Relaxed structures from a DFT study of these cases:
- a Ga vacancy near the interface of amorphous Al2O3 on amorphous InGaZnO4
- a Ga vacancy with added H near the interface of amorphous Al2O3 on amorphous InGaZnO4

They can include metastable forms and reference structures, such as a clean host or a free molecule. Learned potentials proposed many of the starting structures, and made any amorphous part.

A periodic cell (Al52Ga19In20O158Zn20, net moment 1 μB), relaxed in r2SCAN:
269
Lattice="11 0 0 0 11 0 0 0 25.6374" pbc="T T T"
O 7.587 9.486 0.218
O 0.291 9.92 0.25
Ga 8.304 3.746 0.318
In 2.575 3.94 0.506
Zn 6.941 0.249 0.683
Zn 3.564 0.53 0.687
O 5.718 7.185 0.659
Ga 5.698 5.297 1.085
O 8.978 5.32 1.093
In 3.588 7.513 1.076
O 1.4 7.718 1.128
In 9.418 9.086 1.062
O 5.857 3.22 1.181
In 10.959 6.142 1.171
O 3.844 5.385 1.307
O 3.086 2.188 1.648
O 9.081 2.655 1.618
O 3.346 9.805 1.603
Zn 10.982 2.888 1.651
O 0.408 0.968 1.753
Zn 1.471 9.627 1.86
O 0.935 4.464 2.171
O 5.815 0.271 2.34
O 9.635 7.526 2.533
O 8.803 10.579 2.487
Ga 5.797 2.099 2.576
O 6.397 5.541 2.874
Zn 8.449 5.788 2.954
Ga 10.379 0.287 3.105
O 4.303 7.684 3.087
Ga 2.834 1.998 3.445
Zn 8.846 2.849 3.524
O 0.397 9.704 3.508
In 4.269 9.865 3.506
O 1.043 6.7 3.688
O 7.157 2.056 3.831
O 4.59 2.658 3.89
Zn 4.992 4.671 3.992
Ga 1.329 4.858 3.97
Ga 10.714 7.952 3.983
O 2.882 0.334 4.182
Zn 2.87 7.093 4.25
In 7.392 10.897 4.16
O 1.606 2.988 4.341
O 9.345 4.529 4.264
In 6.035 7.304 4.304
O 10.093 1.429 4.514
O 6.033 9.368 4.455
O 3.199 5.164 4.556
O 7.922 6.885 5.037
O 2.958 8.793 5.128
Zn 1.584 10.124 5.068
Ga 5.703 2.388 5.509
O 6.172 4.194 5.537
O 8.749 10.036 5.544
Zn 0.088 2.939 5.641
O 10.635 8.095 5.774
O 6.554 0.847 5.946
O 0.839 4.901 5.893
In 8.267 4.974 5.974
O 5.053 6.787 6.126
In 2.769 4.025 6.376
In 9.792 0.499 6.545
O 4.113 2.305 6.561
In 8.659 8.213 6.663
Zn 0.295 6.533 6.757
O 0.855 10.695 6.782
In 3.848 8.229 6.948
Zn 2.718 0.909 7.03
O 9.692 2.594 7.029
O 1.455 2.495 7.128
O 4.131 10.352 7.275
Zn 5.638 5.365 7.39
O 9.409 6.262 7.396
O 1.745 7.667 7.653
In 6.336 10.77 7.681
O 7.418 4.402 7.806
O 7.023 8.778 7.91
O 3.977 4.471 8.022
Ga 0.848 9.272 8.007
O 8.398 0.377 8.165
In 8.046 2.515 8.516
Ga 4.371 2.685 8.54
O 6.033 1.83 8.613
O 10.118 9.017 8.63
In 0.208 2.989 8.759
Zn 8.546 5.466 9.03
O 3.271 1.158 9.053
O 4.141 8.292 9.051
Ga 3.826 10.213 9.151
O 5.893 6.074 9.269
O 10.873 1.043 9.471
O 1.965 9.758 9.479
O 9.43 3.752 9.651
Zn 2.353 7.473 9.66
In 6.209 8.087 9.768
O 5.55 10.393 9.892
O 1.688 3.678 10.012
In 9.283 10.886 10.031
Zn 1.598 0.596 10.053
Ga 10.015 7.851 10.127
O 8.381 6.984 10.225
Ga 4.638 5.271 10.322
O 4.573 3.35 10.391
O 0.502 6.868 10.355
Zn 6.019 1.295 10.547
O 7.994 1.489 10.588
O 3.076 6.088 10.713
Ga 2.936 2.913 11.225
O 9.731 9.316 11.3
In 1.248 5.208 11.513
O 2.216 1.284 11.713
In 9.179 2.803 11.707
O 6.275 8.483 11.855
O 5.664 5.734 12.008
Zn 7.756 6.307 11.981
O 5.187 1.065 12.25
O 0.012 3.511 12.256
Zn 5.247 10.123 12.263
O 8.166 4.506 12.4
O 3.591 8.799 12.441
O 2.841 4.103 12.606
O 10.083 1.002 12.715
Ga 0.885 1.365 12.973
Ga 9.752 8.943 13.098
Zn 4.367 4.932 13.341
O 3.959 7.619 13.302
O 8.391 7.654 13.362
O 0.554 8.291 13.363
Ga 2.12 9.295 13.411
O 0.454 5.61 13.492
Ga 5.906 1.968 13.645
Ga 6.668 8.329 13.706
O 7.77 2.138 13.751
O 5.86 3.785 13.921
Al 0.054 3.987 14.04
Al 7.728 4.014 14.04
O 1.453 10.872 13.986
O 6.315 10.105 14.073
O 0.963 2.502 14.36
Al 0.616 6.946 14.533
O 9.527 9.935 14.6
In 9.331 1.066 14.773
O 9.428 3.768 14.828
O 7.467 5.55 15.022
O 3.019 9.233 15.091
O 4.183 5.759 15.197
Al 3.748 7.591 15.242
O 5.815 7.617 15.286
O 5.338 1.427 15.367
O 2.062 6.778 15.447
O 10.269 7.238 15.598
Al 6.227 10.905 15.637
Al 1.949 10.495 15.73
O 3.106 3.446 15.807
Al 5.846 5.736 15.819
O 0.69 4.327 15.998
Al 2.484 5.096 15.991
Al 8.69 6.489 15.973
Al 1.434 2.574 16.077
Al 9.867 8.973 16.056
O 7.856 0.315 16.221
O 2.292 1.063 16.329
Al 4.619 2.765 16.38
O 8.254 8.221 16.397
O 0.465 9.711 16.413
O 10.553 1.9 16.5
Al 9.801 3.584 16.656
O 5.749 4.129 16.727
O 5.557 9.757 16.792
Al 6.574 8.233 16.941
O 8.067 2.835 17.233
O 8.94 5.172 17.162
O 3.938 7.692 17.24
O 6.644 6.388 17.393
Al 7.281 4.369 17.601
O 2.743 10.19 17.668
Al 7.909 1.172 17.766
O 2.499 5.288 17.768
Al 4.206 9.328 17.832
O 4.324 1.983 17.927
O 1.561 2.643 18.051
Al 0.994 9.613 18.119
Al 2.659 1.111 18.154
Al 2.759 6.911 18.332
O 10.329 3.552 18.479
O 6.5 0.55 18.643
Al 10.897 1.826 18.616
Al 1.173 4.357 18.619
O 1.392 7.969 18.558
O 10.215 9.125 18.612
O 6.768 8.517 18.721
O 0.901 0.254 18.829
O 9.333 0.845 18.759
O 0.13 5.78 18.897
Al 9.471 5.066 19.216
Al 7.221 6.798 19.153
O 7.487 4.754 19.325
O 8.956 6.849 19.35
Al 10.702 7.465 19.292
Al 5.143 1.54 19.465
O 4.559 9.361 19.62
Al 9.482 10.341 19.673
Al 6.393 9.99 19.789
O 3.359 0.92 19.88
O 3.491 6.75 19.93
O 1.907 4.278 20.322
O 0.461 1.958 20.438
O 5.971 6.405 20.36
O 6.011 2.818 20.458
O 7.997 10.205 20.522
Al 0.979 0.243 20.724
Al 4.864 7.783 20.741
Al 6.176 4.638 20.788
O 2.073 9.79 20.843
O 5.575 0.369 20.875
O 9.793 4.718 20.946
Al 3.77 10.501 20.941
O 0.121 7.502 21.016
Al 2.974 5.5 21.059
O 10.45 10.416 21.098
Al 1.322 3.037 21.463
O 6.209 8.8 21.459
O 4.396 4.59 21.635
Al 6.61 1.671 21.824
Al 0.074 5.802 21.82
Al 1.675 8.202 21.779
O 3.625 8.26 22.002
Al 7.599 9.63 22.144
O 1.847 6.304 22.153
O 8.279 2.348 22.253
O 7.206 4.866 22.305
Al 8.888 4.205 22.392
O 1.013 0.501 22.538
O 2.711 2.477 22.489
O 0.47 4.004 22.64
O 3.876 10.949 22.758
Al 4.158 3.389 22.92
Al 10.621 10.267 22.882
O 6.99 0.113 23.012
O 9.071 9.091 22.993
O 5.624 2.416 23.13
O 9.798 5.955 23.091
Al 2.484 0.88 23.313
O 0.783 8.885 23.281
O 5.037 6.446 23.601
Al 4.155 7.914 23.632
Al 6.591 5.763 23.716
Al 5.355 10.835 23.745
Al 9.288 7.476 23.767
Al 8.72 1.735 23.876
O 10.012 0.542 24.196
O 9.332 3.55 24.203
O 7.59 7.171 24.196
Al 0.118 3.944 24.334
O 5.37 9.128 24.252
O 4.064 3.479 24.689
O 2.84 8.055 24.765
O 2.162 0.544 24.972
Al 5.722 2.653 25.025
Al 1.056 8.406 25.018
O 6.699 4.607 25.1
O 5.205 0.818 25.229
O 7.514 1.961 25.181
O 1.008 5.161 25.216
O 10.277 7.675 25.232
Al 6.568 8.226 25.206
O 0.596 2.584 25.353
Al 0.458 0.75 25.518

A periodic cell (Al52Ga19In20O158Zn20, charge +1), relaxed in r2SCAN:
269
Lattice="11 0 0 0 11 0 0 0 25.6374" pbc="T T T"
O 7.582 9.472 0.228
Ga 8.292 3.733 0.318
O 0.281 9.906 0.262
In 2.572 3.926 0.5
Zn 6.934 0.24 0.676
Zn 3.555 0.504 0.664
O 5.705 7.178 0.675
Ga 5.692 5.288 1.092
O 8.964 5.309 1.099
In 3.568 7.486 1.095
O 1.381 7.697 1.141
In 9.409 9.065 1.079
O 5.864 3.206 1.196
In 10.942 6.126 1.163
O 3.838 5.361 1.326
O 3.096 2.173 1.632
O 9.065 2.639 1.623
Zn 10.968 2.88 1.646
O 3.344 9.78 1.589
O 0.406 0.961 1.76
Zn 1.466 9.606 1.867
O 0.917 4.456 2.19
O 5.824 0.259 2.348
O 8.8 10.562 2.506
Ga 5.792 2.084 2.592
O 9.638 7.509 2.564
O 6.382 5.527 2.892
Zn 8.436 5.78 2.955
Ga 10.378 0.272 3.105
O 4.266 7.66 3.118
Ga 2.829 1.972 3.419
Zn 8.821 2.827 3.519
O 0.399 9.693 3.526
In 4.274 9.838 3.486
O 1.052 6.7 3.761
O 7.135 2.038 3.881
O 4.577 2.631 3.917
Zn 4.975 4.644 3.986
Ga 1.324 4.85 3.978
Ga 10.716 7.951 4.016
O 2.891 0.306 4.13
In 7.374 10.869 4.17
O 9.326 4.507 4.255
Zn 2.871 7.096 4.347
In 6.006 7.282 4.329
O 1.637 2.965 4.363
O 10.084 1.415 4.52
O 6.023 9.341 4.452
O 3.193 5.146 4.588
O 7.89 6.856 5.072
Zn 1.613 10.152 5.059
O 2.977 8.812 5.202
Ga 5.696 2.343 5.527
O 8.726 9.993 5.545
Zn 0.086 2.88 5.634
O 6.135 4.166 5.568
O 10.626 8.08 5.822
O 0.811 4.827 5.899
O 6.511 0.789 5.99
In 8.286 4.947 5.972
O 5.019 6.802 6.166
In 2.746 3.916 6.324
In 9.754 0.465 6.525
O 4.112 2.248 6.643
Zn 0.295 6.473 6.745
In 8.624 8.181 6.689
O 0.82 10.677 6.762
O 9.695 2.558 7.049
In 3.831 8.241 7.043
Zn 2.691 0.782 7.219
O 1.47 2.412 7.161
Zn 5.681 5.346 7.312
O 9.413 6.22 7.395
O 4.106 10.296 7.524
O 1.727 7.59 7.666
In 6.275 10.695 7.736
O 7.417 4.388 7.808
O 6.972 8.7 7.937
Ga 0.78 9.19 7.894
O 3.942 4.475 7.99
O 8.364 0.37 8.159
In 8.018 2.498 8.511
Ga 4.346 2.549 8.567
O 10.052 9.027 8.589
O 6.026 1.77 8.689
In 0.193 2.942 8.743
Zn 8.556 5.459 9.027
O 3.255 1.069 9.204
O 4.089 8.202 9.18
O 5.817 5.989 9.305
O 1.829 9.666 9.407
Ga 3.807 10.094 9.548
O 10.885 1.067 9.592
O 9.415 3.747 9.65
Ga 4.247 5.198 9.747
Zn 2.253 7.617 9.764
In 6.179 7.995 9.837
O 1.59 3.86 9.959
O 5.686 10.264 9.988
In 9.274 10.889 9.985
Ga 9.963 7.947 10.129
Zn 1.572 0.42 10.182
O 8.382 7.01 10.177
O 4.389 3.396 10.292
O 0.458 6.971 10.377
Zn 6.096 1.159 10.578
O 8.023 1.493 10.624
O 3.056 6.13 10.786
Ga 2.809 3.009 11.168
O 9.731 9.392 11.33
In 0.991 5.28 11.461
O 3.356 9.785 11.642
O 2.041 1.466 11.684
In 9.171 2.869 11.673
Zn 7.821 6.481 12.009
O 6.191 7.695 11.976
O 5.158 1.359 12.215
O 10.9 3.707 12.308
O 8.14 4.644 12.354
Zn 4.864 10.46 12.517
O 2.733 4.215 12.581
O 5.333 4.801 12.687
O 10.032 1.15 12.842
Zn 3.655 5.844 12.758
Ga 0.879 1.292 13.062
Ga 9.873 9.064 13.173
Ga 2.398 9.171 13.152
O 3.363 7.512 13.44
O 8.457 7.84 13.378
O 0.624 8.36 13.35
Ga 5.864 2.191 13.617
O 0.644 5.697 13.573
Ga 6.665 8.357 13.655
O 7.675 2.432 13.833
O 5.582 4.097 13.82
O 1.542 10.775 13.835
O 6.203 10.162 13.919
Al 8.015 4.201 14.035
Al 0.195 4.078 14.092
O 1.104 2.576 14.307
Al 0.682 7.081 14.592
O 9.581 10.027 14.703
In 9.282 1.136 14.831
O 9.559 3.875 14.826
O 7.493 5.616 14.969
O 3.221 9.35 15.009
O 5.792 7.646 15.201
O 5.288 1.522 15.261
Al 3.682 7.608 15.302
O 4.114 5.814 15.367
Al 6.143 10.957 15.539
O 10.268 7.298 15.605
Al 1.991 10.492 15.553
Al 5.814 5.751 15.735
O 2.001 6.883 15.691
O 3.106 3.468 15.855
O 0.732 4.338 16.026
Al 8.688 6.567 15.994
O 7.748 0.415 16.139
Al 1.476 2.579 16.074
Al 2.527 5.148 16.058
Al 9.908 9.018 16.176
O 2.29 1.033 16.281
O 0.593 9.68 16.342
O 10.577 1.942 16.426
Al 4.607 2.791 16.396
O 8.232 8.282 16.382
O 5.821 4.098 16.584
Al 9.871 3.639 16.663
O 5.568 9.804 16.728
Al 6.542 8.252 16.886
O 8.96 5.202 17.129
O 8.116 2.861 17.208
O 6.653 6.39 17.317
O 3.979 7.75 17.281
Al 7.302 4.395 17.541
Al 7.882 1.201 17.735
O 2.812 10.235 17.729
O 2.535 5.288 17.839
Al 4.268 9.376 17.85
O 4.347 1.977 17.912
O 1.57 2.626 18.039
Al 1.085 9.636 18.047
Al 2.676 1.094 18.131
Al 2.777 6.944 18.334
O 10.19 9.133 18.419
O 10.349 3.559 18.473
O 6.503 0.559 18.635
Al 10.909 1.828 18.625
Al 1.188 4.359 18.63
O 1.401 8 18.569
O 9.337 0.836 18.679
O 6.721 8.522 18.674
O 0.889 0.241 18.807
O 0.128 5.789 18.866
Al 7.207 6.809 19.109
Al 9.463 5.09 19.198
Al 10.712 7.481 19.233
O 7.482 4.78 19.272
O 8.951 6.883 19.3
Al 5.152 1.554 19.47
O 4.579 9.388 19.643
Al 9.5 10.324 19.59
Al 6.403 9.993 19.787
O 3.369 0.952 19.88
O 3.484 6.773 19.945
O 1.887 4.275 20.335
O 5.972 6.416 20.337
O 0.453 1.946 20.425
O 6.022 2.839 20.447
O 8.026 10.181 20.475
Al 0.987 0.226 20.698
Al 4.866 7.793 20.75
Al 6.175 4.655 20.781
O 2.1 9.798 20.84
O 5.598 0.39 20.873
O 9.775 4.743 20.922
Al 3.782 10.53 20.934
O 0.124 7.517 20.97
O 10.467 10.365 21.031
Al 2.966 5.503 21.053
O 6.226 8.807 21.449
Al 1.301 3.026 21.468
O 4.388 4.593 21.631
Al 6.617 1.69 21.822
Al 0.055 5.818 21.796
Al 1.688 8.207 21.765
O 3.626 8.246 22.018
O 1.821 6.305 22.138
Al 7.62 9.639 22.117
O 8.288 2.356 22.247
O 7.207 4.871 22.297
Al 8.898 4.214 22.389
O 1 0.494 22.509
O 2.692 2.481 22.499
O 0.417 3.985 22.63
O 3.882 10.96 22.749
Al 10.62 10.252 22.845
Al 4.151 3.389 22.918
O 7.005 0.115 23
O 9.078 9.087 22.973
O 5.623 2.422 23.125
O 9.789 5.966 23.072
Al 2.47 0.869 23.299
O 0.782 8.878 23.27
O 5.035 6.437 23.615
Al 4.147 7.904 23.649
Al 6.589 5.755 23.719
Al 5.364 10.828 23.734
Al 9.276 7.477 23.766
Al 8.716 1.726 23.869
O 10.012 0.531 24.178
O 9.319 3.551 24.213
O 7.585 7.165 24.206
Al 0.107 3.924 24.334
O 5.364 9.124 24.255
O 4.061 3.472 24.689
O 2.827 8.034 24.777
O 2.146 0.524 24.956
Al 5.718 2.647 25.026
Al 1.046 8.397 25.016
O 6.687 4.596 25.105
O 5.204 0.809 25.223
O 7.511 1.951 25.177
O 1 5.138 25.219
O 10.268 7.665 25.231
Al 6.556 8.217 25.214
O 0.584 2.567 25.357
Al 0.446 0.732 25.514

A periodic cell (Al52Ga19In20O158Zn20, charge +1), relaxed in r2SCAN:
269
Lattice="11 0 0 0 11 0 0 0 25.6374" pbc="T T T"
O 7.582 9.483 0.222
Ga 8.305 3.74 0.307
O 0.287 9.918 0.255
In 2.577 3.939 0.5
Zn 6.95 0.248 0.701
Zn 3.56 0.528 0.687
O 5.719 7.18 0.667
Ga 5.696 5.292 1.081
O 8.98 5.317 1.078
In 3.588 7.511 1.081
O 1.4 7.717 1.135
In 9.413 9.089 1.058
O 5.856 3.222 1.182
In 10.955 6.145 1.159
O 3.843 5.38 1.319
O 9.071 2.656 1.623
Zn 10.973 2.892 1.641
O 3.334 9.813 1.619
O 3.082 2.188 1.651
O 0.402 0.972 1.755
Zn 1.458 9.626 1.868
O 0.919 4.469 2.17
O 5.815 0.278 2.364
O 9.605 7.532 2.535
O 8.777 10.595 2.48
Ga 5.777 2.109 2.579
O 6.389 5.545 2.883
Zn 8.437 5.79 2.923
Ga 10.354 0.301 3.093
O 4.288 7.695 3.096
Ga 2.813 2.005 3.444
Zn 8.818 2.862 3.516
O 0.367 9.714 3.509
In 4.246 9.877 3.519
O 1.008 6.721 3.692
O 7.126 2.087 3.854
O 4.568 2.681 3.888
Zn 4.961 4.687 3.974
Ga 1.303 4.88 3.956
Ga 10.677 7.968 3.986
O 2.861 0.35 4.204
Zn 2.836 7.117 4.239
In 7.358 10.905 4.152
O 9.318 4.544 4.258
In 6.018 7.315 4.303
O 1.605 3.011 4.356
O 10.075 1.447 4.506
O 3.174 5.194 4.537
O 6 9.377 4.483
O 7.897 6.914 5.062
O 2.925 8.805 5.139
Zn 1.549 10.136 5.066
Ga 5.683 2.397 5.499
O 8.723 10.046 5.532
Zn 0.047 2.964 5.621
O 6.131 4.219 5.562
O 10.611 8.118 5.785
O 6.524 0.852 5.948
O 0.799 4.919 5.879
In 8.252 5.002 5.963
O 5.043 6.81 6.142
In 2.731 4.02 6.32
In 9.753 0.521 6.519
O 4.079 2.304 6.54
Zn 0.272 6.55 6.742
In 8.624 8.239 6.668
O 0.818 10.715 6.786
In 3.837 8.252 6.945
Zn 2.676 0.926 7.009
O 9.657 2.614 7.019
O 1.41 2.51 7.118
O 4.091 10.361 7.289
Zn 5.602 5.354 7.369
O 9.392 6.286 7.403
O 1.721 7.69 7.667
In 6.293 10.808 7.698
O 7.404 4.438 7.801
O 6.99 8.812 7.932
O 3.917 4.5 7.958
Ga 0.813 9.296 8.009
O 8.37 0.395 8.155
In 8.033 2.532 8.506
Ga 4.323 2.734 8.497
O 6.006 1.903 8.576
O 10.083 9.034 8.638
In 0.183 3.006 8.744
O 3.213 1.215 9.032
Zn 8.541 5.475 9.022
O 4.093 8.305 9.082
O 5.841 6.083 9.236
Ga 3.766 10.261 9.157
O 10.813 1.096 9.542
O 1.923 9.794 9.486
O 9.412 3.766 9.648
Zn 2.338 7.44 9.61
In 6.194 8.088 9.765
O 5.473 10.502 9.873
O 1.655 3.724 10.014
In 9.236 10.87 10.014
Zn 1.553 0.635 10.052
Ga 9.981 7.855 10.127
O 8.368 6.952 10.245
O 0.497 6.884 10.318
O 4.553 3.393 10.355
Ga 4.687 5.329 10.444
Zn 5.96 1.462 10.515
O 7.958 1.492 10.586
O 3.049 6.12 10.758
Ga 2.925 2.948 11.187
O 9.72 9.314 11.303
In 1.175 5.23 11.5
O 2.219 1.328 11.699
In 9.192 2.756 11.704
O 6.37 8.698 11.743
O 5.679 5.805 11.977
Zn 7.658 6.23 11.987
Zn 5.416 10.298 12.13
O 5.177 1.187 12.242
O 10.996 3.546 12.25
O 8.217 4.471 12.423
O 2.921 4.207 12.547
O 3.67 8.751 12.462
O 10.119 1.011 12.746
Ga 0.926 1.312 13
Ga 9.673 8.884 13.091
Zn 4.517 4.94 13.303
O 8.279 7.636 13.333
O 4.314 7.82 13.331
O 0.543 8.267 13.345
Ga 2.125 9.233 13.419
O 0.463 5.604 13.484
Ga 6.52 8.321 13.623
Ga 5.934 1.968 13.686
O 7.794 2.115 13.761
O 5.907 3.777 13.995
O 1.527 10.838 13.978
Al 0.078 3.983 14.057
Al 7.774 3.994 14.069
O 6.284 10.116 14.051
O 1.065 2.53 14.309
Al 0.622 6.933 14.533
O 9.539 9.901 14.586
In 9.333 1.027 14.784
O 9.458 3.747 14.835
O 7.499 5.526 15.044
O 3.028 9.162 15.081
O 4.219 5.729 15.202
Al 3.799 7.553 15.337
O 5.819 7.594 15.313
O 5.356 1.411 15.387
O 2.105 6.748 15.388
O 10.274 7.214 15.589
Al 6.229 10.878 15.635
Al 1.994 10.453 15.747
O 3.138 3.422 15.809
Al 5.88 5.7 15.837
O 0.722 4.313 15.964
Al 2.515 5.069 15.975
Al 8.696 6.473 16.009
Al 9.883 8.954 16.05
Al 1.463 2.554 16.061
O 7.862 0.279 16.222
O 2.309 1.038 16.32
O 10.585 1.883 16.449
Al 4.643 2.749 16.402
O 8.282 8.21 16.42
O 0.484 9.685 16.402
Al 9.813 3.552 16.659
O 5.768 4.109 16.766
O 5.562 9.731 16.793
Al 6.602 8.223 16.948
O 8.09 2.803 17.226
O 8.964 5.142 17.179
O 3.943 7.666 17.261
O 6.681 6.375 17.398
Al 7.307 4.334 17.622
O 2.758 10.156 17.644
Al 7.92 1.141 17.768
O 2.505 5.274 17.753
O 4.333 1.958 17.936
Al 4.226 9.306 17.854
O 1.576 2.623 18.039
Al 1.001 9.592 18.117
Al 2.671 1.091 18.153
Al 2.763 6.884 18.354
O 10.351 3.524 18.472
O 6.511 0.528 18.649
Al 10.923 1.805 18.634
Al 1.195 4.334 18.622
O 1.401 7.948 18.555
O 10.231 9.109 18.615
O 9.358 0.821 18.745
O 6.779 8.503 18.729
O 0.928 0.235 18.823
O 0.149 5.756 18.906
Al 9.487 5.043 19.221
Al 7.237 6.783 19.161
O 7.508 4.729 19.338
O 8.973 6.83 19.35
Al 10.715 7.446 19.294
Al 5.151 1.517 19.475
O 4.569 9.339 19.631
Al 9.493 10.322 19.676
Al 6.406 9.972 19.803
O 3.367 0.89 19.881
O 3.501 6.729 19.942
O 1.927 4.256 20.322
O 0.48 1.939 20.437
O 5.983 6.386 20.36
O 6.016 2.8 20.462
O 8.01 10.197 20.53
Al 0.999 0.222 20.726
Al 6.184 4.619 20.794
Al 4.879 7.762 20.755
O 2.084 9.767 20.844
O 5.583 0.349 20.883
O 9.805 4.698 20.951
O 0.135 7.483 21.019
Al 3.781 10.478 20.955
Al 2.986 5.479 21.071
O 10.466 10.399 21.095
Al 1.335 3.019 21.468
O 6.226 8.782 21.462
O 4.409 4.575 21.644
Al 6.616 1.655 21.829
Al 0.083 5.782 21.83
Al 1.687 8.188 21.787
O 3.637 8.25 22.008
O 1.856 6.291 22.157
Al 7.611 9.62 22.153
O 8.284 2.335 22.252
O 7.212 4.854 22.308
Al 8.889 4.186 22.393
O 1.025 0.488 22.537
O 2.722 2.461 22.491
O 0.486 3.993 22.641
O 3.885 10.936 22.768
Al 4.167 3.373 22.925
Al 10.63 10.257 22.882
O 7.001 0.103 23.021
O 9.084 9.08 22.996
O 5.629 2.397 23.137
O 9.807 5.943 23.096
Al 2.492 0.867 23.317
O 0.791 8.874 23.284
O 5.043 6.441 23.605
Al 4.161 7.91 23.641
Al 6.597 5.757 23.715
Al 9.294 7.464 23.77
Al 5.364 10.829 23.758
Al 8.72 1.719 23.875
O 10.019 0.534 24.195
O 9.336 3.538 24.199
O 7.596 7.164 24.201
Al 0.121 3.94 24.332
O 5.375 9.121 24.258
O 4.069 3.471 24.693
O 2.845 8.052 24.772
O 2.16 0.537 24.975
Al 5.726 2.644 25.029
Al 1.06 8.405 25.023
O 6.7 4.601 25.1
O 5.211 0.809 25.245
O 7.519 1.955 25.185
O 1.012 5.157 25.214
O 10.281 7.671 25.235
Al 6.571 8.217 25.21
O 0.598 2.582 25.355
Al 0.457 0.748 25.517
